Relaxed structures: Im-3m Na(111) on Pbam Ru5Si3(100)

4 cells of Na(111) on 3 of Ru5Si3(100), with [1-21] along [010]; the film is strained by +1.8% and −4.6% in the plane and +1.2% along its normal. The learned potential PET-MAD placed the film on the substrate, for up to three pairs of terminations. DFT then relaxed up to 6 Å on each side of the interface, with the rest of the substrate held and the rest of the film rigid, and the same atoms of each slab alone.

The interface (Na40Ru75Si45), relaxed in r2SCAN+rVV10:
160
Lattice="0 9.7748 0 -12.0485 0 0 0 0 38.4" pbc="T T F"
Ru -12.04 7.106 7.361
Ru -8.024 7.106 7.361
Ru -4.008 7.106 7.361
Ru -10.042 3.989 7.457
Ru -6.026 3.989 7.457
Ru -2.009 3.989 7.457
Si -10.037 1.579 7.717
Si -6.021 1.579 7.717
Si -2.005 1.579 7.717
Si -10.033 8.34 8.185
Si -6.017 8.34 8.185
Si -2.001 8.34 8.185
Ru -12.045 0.015 8.271
Ru -8.029 0.015 8.271
Ru -4.013 0.015 8.271
Si -8.034 4.946 8.264
Si -4.018 4.946 8.264
Si -0.002 4.946 8.264
Ru -8.032 2.596 8.887
Ru -4.016 2.596 8.887
Ru 0.001 2.596 8.887
Ru -10.041 6.138 9.126
Ru -6.025 6.138 9.126
Ru -2.009 6.138 9.126
Ru -8.034 7.62 9.876
Ru -4.017 7.62 9.876
Ru -0.001 7.62 9.876
Ru -10.04 1.103 10.017
Ru -6.024 1.103 10.017
Ru -2.008 1.103 10.017
Si -10.039 3.579 9.972
Si -6.022 3.579 9.972
Si -2.006 3.579 9.972
Ru -8.032 4.874 10.713
Ru -4.016 4.874 10.713
Ru 0 4.874 10.713
Si -8.033 9.765 10.774
Si -4.016 9.765 10.774
Si 0 9.765 10.774
Ru -8.032 2.233 11.536
Ru -4.016 2.233 11.536
Ru 0 2.233 11.536
Si -10.04 6.177 11.521
Si -6.023 6.177 11.521
Si -2.007 6.177 11.521
Ru -10.041 8.659 11.619
Ru -6.025 8.659 11.619
Ru -2.009 8.659 11.619
Ru -10.04 3.818 12.46
Ru -6.024 3.818 12.46
Ru -2.008 3.818 12.46
Ru -8.032 7.107 12.502
Ru -4.016 7.107 12.502
Ru 0 7.107 12.502
Si -10.04 1.334 12.647
Si -6.024 1.334 12.647
Si -2.008 1.334 12.647
Ru -8.032 0 13.327
Ru -4.016 0 13.327
Ru 0 0 13.327
Si -8.032 4.887 13.327
Si -4.016 4.887 13.327
Si 0 4.887 13.327
Si -10.04 8.441 14.007
Si -6.024 8.441 14.007
Si -2.008 8.441 14.007
Ru -8.032 2.668 14.151
Ru -4.016 2.668 14.151
Ru 0 2.668 14.151
Ru -2.018 5.949 14.18
Ru -10.043 5.97 14.217
Ru -6.01 5.955 14.188
Ru -6.015 1.075 15.014
Ru -2.021 1.111 15.041
Si -10.041 3.631 15.006
Ru -10.036 1.089 15.088
Ru -8.037 7.547 15.137
Ru -4 7.541 15.134
Ru -0.009 7.562 15.14
Si -2.013 3.571 15.222
Si -6.012 3.515 15.306
Si -8.009 0.035 15.921
Si -4.023 0.025 15.931
Si -0.017 0.048 15.919
Ru -7.958 4.896 15.928
Ru -0.061 4.905 15.925
Ru -4.016 4.862 15.975
Si -6.008 6.242 16.604
Si -2.028 6.275 16.581
Ru -6.022 8.652 16.645
Si -10.032 6.155 16.674
Ru -10.035 8.662 16.683
Ru -2.015 8.704 16.673
Ru -7.949 2.225 16.767
Ru -4.064 2.194 16.811
Ru -0.033 2.241 16.79
Ru -10.014 3.788 17.345
Si -10.009 1.17 17.698
Ru -2.022 3.714 17.655
Ru -6.031 3.796 17.733
Ru -8.031 7.134 17.801
Ru -0.006 7.134 17.791
Ru -4.015 7.164 17.792
Si -2.055 1.432 18.306
Ru -0.035 0.019 18.447
Si -5.986 1.514 18.379
Si -0.005 4.747 18.45
Ru -7.95 0.019 18.457
Si -4.022 4.824 18.543
Ru -4.041 9.763 18.458
Si -8.009 4.828 18.552
Si -6.048 8.258 18.937
Si -10.091 8.129 18.973
Si -1.962 8.257 18.951
Ru -8.704 2.585 19.244
Ru -11.228 2.562 19.278
Ru -10.07 5.706 19.259
Ru -2.03 5.885 19.253
Ru -3.969 2.624 19.441
Ru -5.962 5.943 19.392
Na -6.495 3.515 20.858
Na -1.29 3.561 20.862
Na -8.138 7.29 20.869
Na -4.008 7.942 20.96
Na -1.289 0.445 21.102
Na -9.967 0.543 21.11
Na -6.504 0.451 21.135
Na -0.02 7.013 21.156
Na -3.754 4.914 21.638
Na -9.767 4.077 21.716
Na -3.787 1.575 22.662
Na -6.314 6.17 23.036
Na -0.241 2.842 24.019
Na -9.53 7.721 24.038
Na -2.908 7.639 24.115
Na -6.728 2.71 24.18
Na -6.203 9.167 25.057
Na -0.267 9.398 25.219
Na -3.409 4.303 25.255
Na -9.343 4.479 25.438
Na -9.32 1.058 26.381
Na -3.296 1.058 26.381
Na -6.308 5.945 26.381
Na -0.283 5.945 26.381
Na -6.308 2.648 27.645
Na -0.284 2.648 27.645
Na -9.32 7.536 27.645
Na -3.296 7.536 27.645
Na -9.32 4.248 28.935
Na -3.295 4.248 28.935
Na -6.308 9.135 28.935
Na -0.283 9.135 28.935
Na -9.318 0.941 29.93
Na -3.294 0.941 29.93
Na -6.306 5.829 29.93
Na -0.282 5.829 29.93
Na -6.298 2.491 31.168
Na -0.273 2.491 31.168
Na -9.31 7.378 31.168
Na -3.285 7.378 31.168

The strained slab of Im-3m Na(111) alone (Na40), relaxed in r2SCAN+rVV10:
40
Lattice="0 9.7748 0 -12.0485 0 0 0 0 24" pbc="T T F"
Na -6.253 2.962 6.641
Na -0.212 2.956 6.639
Na -9.245 7.86 6.639
Na -3.224 7.855 6.645
Na -3.238 4.519 7.946
Na -9.262 4.533 7.953
Na -6.242 9.414 7.963
Na -0.222 9.408 7.961
Na -9.26 1.228 8.891
Na -3.234 1.225 8.889
Na -6.247 6.112 8.889
Na -0.229 6.111 8.889
Na -6.246 2.812 10.209
Na -0.223 2.808 10.21
Na -9.259 7.697 10.211
Na -3.234 7.696 10.209
Na -9.255 4.383 11.508
Na -3.234 4.382 11.506
Na -6.243 9.272 11.511
Na -0.218 9.27 11.512
Na -9.256 1.076 12.573
Na -3.232 1.076 12.573
Na -6.244 5.963 12.573
Na -0.22 5.963 12.573
Na -6.245 2.666 13.838
Na -0.221 2.666 13.838
Na -9.257 7.554 13.838
Na -3.233 7.554 13.838
Na -9.256 4.266 15.128
Na -3.232 4.266 15.128
Na -6.244 9.153 15.128
Na -0.22 9.153 15.128
Na -9.255 0.959 16.123
Na -3.23 0.959 16.123
Na -6.242 5.847 16.123
Na -0.218 5.847 16.123
Na -6.234 2.509 17.361
Na -0.21 2.509 17.361
Na -9.246 7.396 17.361
Na -3.222 7.396 17.361

The interface (Na40Ru75Si45), relaxed in r2SCAN+rVV10:
160
Lattice="0 9.7748 0 -12.0485 0 0 0 0 38.4" pbc="T T F"
Ru -8.035 2.037 7.393
Ru -4.019 2.037 7.393
Ru -0.003 2.037 7.393
Si -10.04 6.086 7.529
Si -6.024 6.086 7.529
Si -2.008 6.086 7.529
Ru -10.039 8.728 7.586
Ru -6.023 8.728 7.586
Ru -2.007 8.728 7.586
Ru -10.036 3.737 8.274
Ru -6.019 3.737 8.274
Ru -2.003 3.737 8.274
Ru -12.046 7.212 8.294
Ru -8.03 7.212 8.294
Ru -4.014 7.212 8.294
Si -10.043 1.223 8.388
Si -6.027 1.223 8.388
Si -2.011 1.223 8.388
Si -12.045 4.924 9.042
Si -8.028 4.924 9.042
Si -4.012 4.924 9.042
Ru -8.033 0.005 9.209
Ru -4.017 0.005 9.209
Ru -0.001 0.005 9.209
Ru -12.045 2.69 9.88
Ru -8.029 2.69 9.88
Ru -4.013 2.69 9.88
Si -10.04 8.495 9.905
Si -6.024 8.495 9.905
Si -2.008 8.495 9.905
Ru -10.038 5.947 9.976
Ru -6.022 5.947 9.976
Ru -2.006 5.947 9.976
Ru -10.039 1.133 10.841
Ru -6.023 1.133 10.841
Ru -2.007 1.133 10.841
Ru -8.032 7.548 10.887
Ru -4.016 7.548 10.887
Ru 0.001 7.548 10.887
Si -10.038 3.597 10.973
Si -6.022 3.597 10.973
Si -2.006 3.597 10.973
Si -8.032 0.003 11.725
Si -4.016 0.003 11.725
Si 0 0.003 11.725
Ru -12.047 4.879 11.696
Ru -8.031 4.879 11.696
Ru -4.015 4.879 11.696
Si -10.04 6.221 12.368
Si -6.024 6.221 12.368
Si -2.008 6.221 12.368
Ru -8.032 2.219 12.512
Ru -4.016 2.219 12.512
Ru 0 2.219 12.512
Ru -10.04 8.706 12.554
Ru -6.024 8.706 12.554
Ru -2.008 8.706 12.554
Ru -10.04 3.818 13.437
Ru -6.024 3.818 13.437
Ru -2.008 3.818 13.437
Ru -8.032 7.107 13.479
Ru -4.016 7.107 13.479
Ru 0 7.107 13.479
Si -10.04 1.334 13.624
Si -6.024 1.334 13.624
Si -2.008 1.334 13.624
Ru -12.001 0.015 14.337
Ru -8.075 0.015 14.343
Si -12.04 4.886 14.254
Si -8.045 4.873 14.251
Si -4.011 4.856 14.266
Ru -4.018 9.761 14.296
Si -6.022 8.41 14.957
Si -2.013 8.453 15.005
Ru -7.95 2.661 15.147
Ru -0.065 2.677 15.138
Ru -6.024 5.928 15.095
Ru -10.035 6.024 15.096
Ru -2.013 5.963 15.1
Si -10.039 8.482 15.056
Ru -4.031 2.643 15.16
Ru -2.016 1.049 16.049
Si -10.038 3.642 15.972
Ru -5.998 1.002 16.091
Ru -4.039 7.538 16.113
Ru -7.995 7.553 16.096
Ru -0.021 7.557 16.094
Ru -10.054 1.207 16.23
Si -2.03 3.594 16.232
Si -6.008 3.534 16.308
Ru -11.967 4.902 16.791
Ru -8.126 4.888 16.787
Ru -4 4.876 16.788
Si -12.044 0.033 16.909
Si -8.052 0.051 16.882
Si -4.002 0.051 16.873
Si -2.013 6.322 17.431
Si -6.01 6.354 17.401
Si -10.053 6.253 17.503
Ru -2.047 8.662 17.732
Ru -7.756 2.349 17.833
Ru -0.387 2.383 17.812
Ru -10.038 8.61 17.757
Ru -3.956 2.38 17.902
Ru -6.003 8.648 17.86
Ru -10.071 3.363 18.374
Ru -6.089 4.365 18.643
Si -5.901 1.218 18.725
Ru -1.894 4.331 18.69
Ru -7.997 7.019 18.676
Ru -0.065 7.058 18.711
Si -9.998 1.036 18.772
Si -2.105 1.07 18.777
Ru -4.015 6.839 18.755
Si -8.384 4.746 19.217
Si -11.641 4.831 19.231
Ru -7.934 9.643 19.311
Ru -4.094 9.572 19.298
Ru -0.015 9.687 19.335
Si -3.999 4.54 19.538
Na -10.051 7.688 20.656
Na -2.197 8.166 20.742
Na -0.181 2.464 20.761
Na -6.913 2.802 20.907
Na -6.229 6.473 20.871
Na -3.501 2.024 21.187
Na -1.314 5.554 21.417
Na -9.437 1.042 21.685
Na -6.048 9.414 21.7
Na -9.764 4.693 21.997
Na -0.316 9.521 22.747
Na -4.124 4.855 22.797
Na -9.149 8.026 23.992
Na -3.599 8.159 23.976
Na -0.636 3.199 24.131
Na -6.847 3.019 24.208
Na -0.487 6.556 25.047
Na -3.613 1.666 25.116
Na -6.473 6.407 25.247
Na -9.753 1.575 25.264
Na -6.579 0.03 26.328
Na -0.554 0.03 26.328
Na -9.591 4.917 26.328
Na -3.566 4.917 26.328
Na -6.579 3.326 27.593
Na -0.555 3.326 27.593
Na -9.591 8.214 27.593
Na -3.567 8.214 27.593
Na -9.59 1.727 28.883
Na -3.566 1.727 28.883
Na -6.578 6.614 28.883
Na -0.554 6.614 28.883
Na -6.577 0.146 29.878
Na -0.552 0.146 29.878
Na -9.589 5.034 29.878
Na -3.564 5.034 29.878
Na -6.568 3.484 31.116
Na -0.544 3.484 31.116
Na -9.58 8.371 31.116
Na -3.556 8.371 31.116

The interface (Na40Ru75Si45), relaxed in r2SCAN+rVV10:
160
Lattice="0 9.7748 0 -12.0485 0 0 0 0 38.4" pbc="T T F"
Si -12.047 9.691 7.179
Si -8.031 9.691 7.179
Si -4.015 9.691 7.179
Ru -8.031 4.782 7.252
Ru -4.015 4.782 7.252
Ru 0.001 4.782 7.252
Ru -8.033 2.204 7.787
Ru -4.016 2.204 7.787
Ru 0 2.204 7.787
Si -10.037 6.174 7.806
Si -6.021 6.174 7.806
Si -2.005 6.174 7.806
Ru -10.04 8.826 7.922
Ru -6.024 8.826 7.922
Ru -2.008 8.826 7.922
Ru -10.038 3.705 8.598
Ru -6.022 3.705 8.598
Ru -2.006 3.705 8.598
Ru -12.045 7.21 8.694
Ru -8.029 7.21 8.694
Ru -4.013 7.21 8.694
Si -10.039 1.313 8.939
Si -6.023 1.313 8.939
Si -2.006 1.313 8.939
Si -12.046 4.933 9.584
Si -8.03 4.933 9.584
Si -4.014 4.933 9.584
Ru -8.033 0.001 9.672
Ru -4.016 0.001 9.672
Ru 0 0.001 9.672
Si -10.039 8.441 10.311
Si -6.023 8.441 10.311
Si -2.007 8.441 10.311
Ru -12.047 2.692 10.359
Ru -8.031 2.692 10.359
Ru -4.015 2.692 10.359
Ru -10.039 5.912 10.364
Ru -6.022 5.912 10.364
Ru -2.006 5.912 10.364
Ru -10.04 1.119 11.331
Ru -6.024 1.119 11.331
Ru -2.007 1.119 11.331
Ru -12.047 7.547 11.333
Ru -8.031 7.547 11.333
Ru -4.015 7.547 11.333
Si -10.039 3.577 11.467
Si -6.023 3.577 11.467
Si -2.007 3.577 11.467
Si -8.032 0 12.154
Si -4.016 0 12.154
Si 0 0 12.154
Ru -8.032 4.887 12.154
Ru -4.016 4.887 12.154
Ru 0 4.887 12.154
Si -10.04 6.221 12.834
Si -6.024 6.221 12.834
Si -2.008 6.221 12.834
Ru -8.032 2.219 12.978
Ru -4.016 2.219 12.978
Ru 0 2.219 12.978
Ru -10.04 8.706 13.02
Ru -6.024 8.706 13.02
Ru -2.008 8.706 13.02
Ru -10.04 3.818 13.903
Ru -6.024 3.818 13.903
Ru -2.008 3.818 13.903
Ru -8.032 7.107 13.945
Ru -4.016 7.107 13.945
Ru 0 7.107 13.945
Si -10.038 1.316 14.066
Si -6.025 1.318 14.062
Si -2.011 1.316 14.066
Si -12.046 4.874 14.697
Si -8.029 4.878 14.703
Si -4.021 4.878 14.719
Ru -8.028 9.733 14.793
Ru -4.022 9.734 14.795
Ru -0.001 9.729 14.795
Si -10.04 8.487 15.513
Si -6.028 8.484 15.521
Si -2.01 8.487 15.512
Ru -12.047 2.646 15.553
Ru -8.024 2.653 15.562
Ru -4.028 2.652 15.569
Ru -10.04 6.013 15.569
Ru -6.025 6.018 15.595
Ru -2.006 6.006 15.559
Ru -10.023 1.098 16.519
Ru -6.03 1.092 16.528
Ru -2.018 1.106 16.519
Si -10.037 3.605 16.527
Si -2.013 3.606 16.525
Si -6.028 3.616 16.568
Ru -8.046 7.543 16.625
Ru -4.003 7.542 16.625
Ru -0.002 7.535 16.641
Ru -12.042 4.86 17.175
Ru -8.037 4.875 17.186
Ru -4.018 4.866 17.214
Si -12.039 0.047 17.337
Si -8.027 0.037 17.418
Si -4.025 0.043 17.381
Si -2.02 6.325 17.935
Si -6.014 6.22 18.019
Si -10.103 6.311 17.973
Ru -12.037 2.335 18.172
Ru -8.016 2.361 18.201
Ru -4.04 2.35 18.214
Ru -2.005 8.738 18.246
Ru -10.038 8.726 18.266
Ru -6.021 8.666 18.252
Ru -10.052 4.089 18.887
Ru -1.944 4.108 18.874
Si -6.035 1.324 18.969
Si -10.02 1.458 19.005
Si -2.015 1.507 19.012
Ru -6.052 4.017 18.971
Ru -8.079 6.591 19.117
Ru -3.983 6.642 19.156
Ru -0.071 6.556 19.173
Na -3.923 9.456 20.423
Na -0.017 9.53 20.362
Na -8.082 9.403 20.5
Na -12.046 3.407 21.033
Na -3.733 3.953 20.994
Na -8.332 3.823 21.122
Na -6.089 6.419 21.123
Na -10.069 6.644 21.216
Na -2.025 6.738 21.383
Na -5.932 2.064 21.849
Na -5.484 8.685 23.298
Na -11.762 8.688 23.366
Na -2.539 1.24 23.609
Na -8.728 0.808 24.006
Na -11.809 5.15 24.131
Na -5.394 5.041 24.187
Na -8.564 6.956 24.928
Na -2.626 7.159 25.221
Na -5.604 1.914 25.526
Na -11.666 1.986 25.537
Na -8.622 3.613 26.535
Na -2.598 3.613 26.535
Na -11.634 8.5 26.535
Na -5.61 8.5 26.535
Na -8.622 0.316 27.799
Na -2.598 0.316 27.799
Na -11.634 5.203 27.799
Na -5.61 5.203 27.799
Na -11.634 1.915 29.09
Na -5.609 1.915 29.09
Na -8.622 6.803 29.09
Na -2.597 6.803 29.09
Na -8.62 3.496 30.084
Na -2.596 3.496 30.084
Na -11.632 8.384 30.084
Na -5.608 8.384 30.084
Na -8.612 0.158 31.323
Na -2.587 0.158 31.323
Na -11.624 5.046 31.323
Na -5.599 5.046 31.323
